Relaxed crystal structures

CrSi2 (P6222), relaxed in r2SCANh:
{"group": "P6_222", "cell": {"a": 4.347, "c": 6.287}, "sites": [["Cr", "3c", 0.5, 0, 0], ["Si", "6i", 0.1661, 0.3322, 0]]}

Cr11Si24Te (F222), relaxed in r2SCANh:
{"group": "F222", "cell": {"a": 8.881, "b": 12.678, "c": 15.361}, "sites": [["Cr", "4a", 0, 0, 0], ["Cr", "8i", 0.25, 0.001, 0.25], ["Cr", "16k", 0.1196, 0.1685, 0.1265], ["Cr", "16k", 0.1259, 0.1658, 0.6267], ["Si", "8g", 0, 0, 0.1657], ["Si", "8g", 0, 0, 0.3222], ["Si", "16k", 0.123, 0.1668, 0.2907], ["Si", "16k", 0.1242, 0.1655, 0.9558], ["Si", "16k", 0.1255, 0.1675, 0.7913], ["Si", "16k", 0.1355, 0.1746, 0.4557], ["Si", "16k", 0.239, 0.0033, 0.0861], ["Te", "4b", 0, 0, 0.5]]}

Cr11Si24As (F222), relaxed in r2SCANh:
{"group": "F222", "cell": {"a": 8.802, "b": 12.635, "c": 15.253}, "sites": [["Cr", "4a", 0, 0, 0], ["Cr", "8i", 0.25, 0.0002, 0.25], ["Cr", "16k", 0.1224, 0.1678, 0.1259], ["Cr", "16k", 0.1243, 0.1669, 0.6262], ["Si", "8g", 0, 0, 0.1658], ["Si", "8g", 0, 0, 0.3261], ["Si", "16k", 0.124, 0.1667, 0.2912], ["Si", "16k", 0.1254, 0.1659, 0.9572], ["Si", "16k", 0.1246, 0.1671, 0.7914], ["Si", "16k", 0.128, 0.1708, 0.4567], ["Si", "16k", 0.2438, 0.0015, 0.0842], ["As", "4b", 0, 0, 0.5]]}

WCr11Si24 (F222), relaxed in r2SCANh:
{"group": "F222", "cell": {"a": 8.75, "b": 12.629, "c": 15.13}, "sites": [["W", "4a", 0, 0, 0], ["Cr", "4b", 0, 0, 0.5], ["Cr", "8i", 0.25, 0.5009, 0.25], ["Cr", "16k", 0.1238, 0.167, 0.6254], ["Cr", "16k", 0.1263, 0.1669, 0.1257], ["Si", "8g", 0, 0, 0.1697], ["Si", "8g", 0, 0, 0.3331], ["Si", "16k", 0.1239, 0.1669, 0.7911], ["Si", "16k", 0.1247, 0.166, 0.4576], ["Si", "16k", 0.1255, 0.1669, 0.2914], ["Si", "16k", 0.1294, 0.1704, 0.9579], ["Si", "16k", 0.2464, 0.0013, 0.5847]]}

WCr11Si24 (F222), relaxed in r2SCAN:
{"group": "F222", "cell": {"a": 8.785, "b": 12.68, "c": 15.19}, "sites": [["W", "4a", 0, 0, 0], ["Cr", "4b", 0, 0, 0.5], ["Cr", "8i", 0.25, 0.5009, 0.25], ["Cr", "16k", 0.1239, 0.167, 0.6254], ["Cr", "16k", 0.1261, 0.1669, 0.1256], ["Si", "8g", 0, 0, 0.1696], ["Si", "8g", 0, 0, 0.3331], ["Si", "16k", 0.124, 0.1669, 0.7911], ["Si", "16k", 0.1247, 0.166, 0.4577], ["Si", "16k", 0.1254, 0.1669, 0.2914], ["Si", "16k", 0.1293, 0.1702, 0.9579], ["Si", "16k", 0.2465, 0.0011, 0.5846]]}

Cr11Si24Sb (F222), relaxed in r2SCANh:
{"group": "F222", "cell": {"a": 8.814, "b": 12.715, "c": 15.436}, "sites": [["Cr", "4a", 0, 0, 0], ["Cr", "8i", 0.25, 0.0009, 0.25], ["Cr", "16k", 0.1207, 0.1677, 0.1268], ["Cr", "16k", 0.1249, 0.1666, 0.6271], ["Si", "8g", 0, 0, 0.1667], ["Si", "8g", 0, 0, 0.3224], ["Si", "16k", 0.1232, 0.1671, 0.2909], ["Si", "16k", 0.1253, 0.1678, 0.7914], ["Si", "16k", 0.1259, 0.1647, 0.9559], ["Si", "16k", 0.1325, 0.1754, 0.4551], ["Si", "16k", 0.2411, 0.0032, 0.0884], ["Sb", "4b", 0, 0, 0.5]]}

NbCr11Si24 (F222), relaxed in r2SCANh:
{"group": "F222", "cell": {"a": 8.8, "b": 12.617, "c": 15.197}, "sites": [["Nb", "4a", 0, 0, 0], ["Cr", "4b", 0, 0, 0.5], ["Cr", "8i", 0.25, 0.5007, 0.25], ["Cr", "16k", 0.1221, 0.1678, 0.6256], ["Cr", "16k", 0.1266, 0.1666, 0.126], ["Si", "8g", 0, 0, 0.1709], ["Si", "8g", 0, 0, 0.3336], ["Si", "16k", 0.1243, 0.1657, 0.4574], ["Si", "16k", 0.124, 0.1668, 0.7909], ["Si", "16k", 0.1251, 0.1668, 0.2912], ["Si", "16k", 0.1311, 0.1709, 0.9574], ["Si", "16k", 0.2455, 0.0022, 0.5845]]}

TaCr11Si24 (F222), relaxed in r2SCANh:
{"group": "F222", "cell": {"a": 8.8, "b": 12.616, "c": 15.198}, "sites": [["Ta", "4a", 0, 0, 0], ["Cr", "4b", 0, 0, 0.5], ["Cr", "8i", 0.25, 0.5007, 0.25], ["Cr", "16k", 0.1219, 0.1678, 0.6255], ["Cr", "16k", 0.1265, 0.1664, 0.1259], ["Si", "8g", 0, 0, 0.1711], ["Si", "8g", 0, 0, 0.3336], ["Si", "16k", 0.1242, 0.1658, 0.4573], ["Si", "16k", 0.1239, 0.1669, 0.7908], ["Si", "16k", 0.1252, 0.1668, 0.2912], ["Si", "16k", 0.1314, 0.1709, 0.9573], ["Si", "16k", 0.2456, 0.0023, 0.5845]]}

MoCr11Si24 (F222), relaxed in r2SCANh:
{"group": "F222", "cell": {"a": 8.746, "b": 12.624, "c": 15.125}, "sites": [["Mo", "4a", 0, 0, 0], ["Cr", "4b", 0, 0, 0.5], ["Cr", "8i", 0.25, 0.5007, 0.25], ["Cr", "16k", 0.1241, 0.1669, 0.6254], ["Cr", "16k", 0.1261, 0.167, 0.1256], ["Si", "8g", 0, 0, 0.1694], ["Si", "8g", 0, 0, 0.333], ["Si", "16k", 0.124, 0.1669, 0.7912], ["Si", "16k", 0.1249, 0.166, 0.4578], ["Si", "16k", 0.1253, 0.1668, 0.2914], ["Si", "16k", 0.1287, 0.17, 0.958], ["Si", "16k", 0.2467, 0.001, 0.5845]]}

VCr11Si24 (F222), relaxed in r2SCANh:
{"group": "F222", "cell": {"a": 8.735, "b": 12.564, "c": 15.116}, "sites": [["V", "4a", 0, 0, 0], ["Cr", "4b", 0, 0, 0.5], ["Cr", "8i", 0.25, 0.0002, 0.25], ["Cr", "16k", 0.1233, 0.1674, 0.6251], ["Cr", "16k", 0.1252, 0.166, 0.1252], ["Si", "8g", 0, 0, 0.1686], ["Si", "8g", 0, 0, 0.3337], ["Si", "16k", 0.1245, 0.1667, 0.2915], ["Si", "16k", 0.125, 0.1664, 0.4581], ["Si", "16k", 0.1247, 0.1667, 0.7912], ["Si", "16k", 0.1274, 0.1675, 0.9579], ["Si", "16k", 0.2494, 0.0009, 0.5829]]}

Cr11Si24S (F222), relaxed in r2SCANh:
{"group": "F222", "cell": {"a": 8.711, "b": 12.666, "c": 15.209}, "sites": [["Cr", "4a", 0, 0, 0], ["Cr", "8i", 0.25, 0.5016, 0.25], ["Cr", "16k", 0.1231, 0.1694, 0.6265], ["Cr", "16k", 0.1273, 0.1654, 0.1251], ["Si", "8g", 0, 0, 0.1665], ["Si", "8g", 0, 0, 0.3271], ["Si", "16k", 0.1208, 0.1687, 0.4569], ["Si", "16k", 0.1232, 0.1671, 0.7912], ["Si", "16k", 0.1252, 0.1667, 0.2927], ["Si", "16k", 0.1267, 0.1664, 0.9584], ["Si", "16k", 0.2462, 0.0013, 0.9167], ["S", "4b", 0, 0, 0.5]]}

Cr11Si24Te (C2), no spin, relaxed in r2SCANh:
{"group": "C2", "cell": {"a": 8.974, "b": 12.658, "c": 8.854, "beta": 119.98}, "sites": [["Cr", "2a", 0, -0.0045, 0], ["Cr", "2b", 0, 0.5, 0.5], ["Cr", "2b", 0, 0.9936, 0.5], ["Cr", "4c", 0.2388, 0.167, 0.2509], ["Cr", "4c", 0.9887, 0.8283, 0.7439], ["Cr", "4c", 0.7597, 0.1622, 0.2532], ["Cr", "4c", 0.4973, 0.8325, 0.7446], ["Si", "4c", 0.1652, -0.0023, 0.3317], ["Si", "4c", 0.3223, -0.0061, 0.6487], ["Si", "4c", 0.4097, 0.1628, 0.5817], ["Si", "4c", 0.8333, 0.8291, 0.4203], ["Si", "4c", 0.0713, 0.1641, 0.908], ["Si", "4c", 0.1679, 0.8331, 0.0912], ["Si", "4c", 0.919, 0.1647, 0.5815], ["Si", "4c", 0.3348, 0.8305, 0.4178], ["Si", "4c", 0.6256, 0.1851, 0.9126], ["Si", "4c", 0.6606, 0.8375, 0.0848], ["Si", "4c", 0.3267, -0.0021, 0.1715], ["Si", "4c", 0.1533, 0.9907, 0.8291], ["Te", "2a", 0, 0.5422, 0]]}
